Relaxed structures: Fm-3m PbSe(111) on R-3m YOF(0001)

6 cells of PbSe(111) on 8 of YOF(0001), with [11-2] along [1-210]; the film is strained by +0.6% and +0.6% in the plane and −0.7% along its normal. The learned potential PET-MAD placed the film on the substrate, for up to three pairs of terminations. DFT then relaxed up to 6 Å on each side of the interface, with the rest of the substrate held and the rest of the film rigid, and the same atoms of each slab alone.

The strained slab of Fm-3m PbSe(111) alone (42 Pb and 42 Se atoms), relaxed in r2SCAN+rVV10:
84
Lattice="7.5721 0 0 0 13.1152 0 0 0 38.4" pbc="T T F"
Pb 0.541 1.138 7.229
Pb 0.541 5.509 7.229
Pb 0.541 9.88 7.226
Se 1.857 3.324 8.548
Se 1.857 7.696 8.548
Se 1.856 12.067 8.548
Se 5.773 1.136 8.66
Se 5.773 5.508 8.66
Se 5.774 9.88 8.659
Pb 6.901 3.322 10.316
Pb 6.901 7.695 10.316
Pb 6.9 12.067 10.317
Pb 3.164 1.135 10.473
Pb 3.165 5.508 10.473
Pb 3.165 9.88 10.473
Se 4.407 3.321 12.123
Se 4.408 7.693 12.124
Se 4.407 12.065 12.124
Se 0.722 1.135 12.188
Se 0.721 5.506 12.187
Se 0.722 9.878 12.188
Pb 5.711 1.133 13.919
Pb 1.925 3.319 13.919
Pb 5.711 5.505 13.919
Pb 1.925 7.691 13.919
Pb 5.711 9.877 13.919
Pb 1.925 12.062 13.919
Se 3.187 1.133 15.68
Se 6.973 3.319 15.68
Se 3.188 5.505 15.68
Se 6.973 7.691 15.68
Se 3.188 9.877 15.68
Se 6.973 12.062 15.68
Pb 0.663 1.133 17.441
Pb 4.449 3.319 17.441
Pb 0.663 5.505 17.441
Pb 4.449 7.691 17.441
Pb 0.663 9.877 17.441
Pb 4.449 12.062 17.441
Se 5.711 1.133 19.201
Se 1.925 3.319 19.201
Se 5.711 5.505 19.201
Se 1.925 7.691 19.201
Se 5.711 9.877 19.201
Se 1.925 12.062 19.201
Pb 3.187 1.133 20.962
Pb 6.973 3.319 20.962
Pb 3.188 5.505 20.962
Pb 6.973 7.691 20.962
Pb 3.188 9.877 20.962
Pb 6.973 12.062 20.962
Se 0.663 1.133 22.723
Se 4.449 3.319 22.723
Se 0.663 5.505 22.723
Se 4.449 7.691 22.723
Se 0.663 9.877 22.723
Se 4.449 12.062 22.723
Pb 5.711 1.133 24.484
Pb 1.925 3.319 24.484
Pb 5.711 5.505 24.484
Pb 1.925 7.691 24.484
Pb 5.711 9.877 24.484
Pb 1.925 12.062 24.484
Se 6.907 3.318 26.21
Se 6.907 7.69 26.21
Se 6.907 12.061 26.21
Se 3.255 1.131 26.281
Se 3.255 5.503 26.281
Se 3.255 9.875 26.281
Pb 4.466 3.318 27.962
Pb 4.466 7.69 27.962
Pb 4.466 12.062 27.962
Pb 0.723 1.132 28.077
Pb 0.723 5.504 28.077
Pb 0.723 9.876 28.077
Se 1.84 3.319 29.74
Se 1.84 7.691 29.74
Se 1.84 12.062 29.74
Se 5.839 1.131 29.88
Se 5.839 5.503 29.88
Se 5.839 9.875 29.88
Pb 7.115 3.319 31.245
Pb 7.115 7.691 31.245
Pb 7.115 12.062 31.245
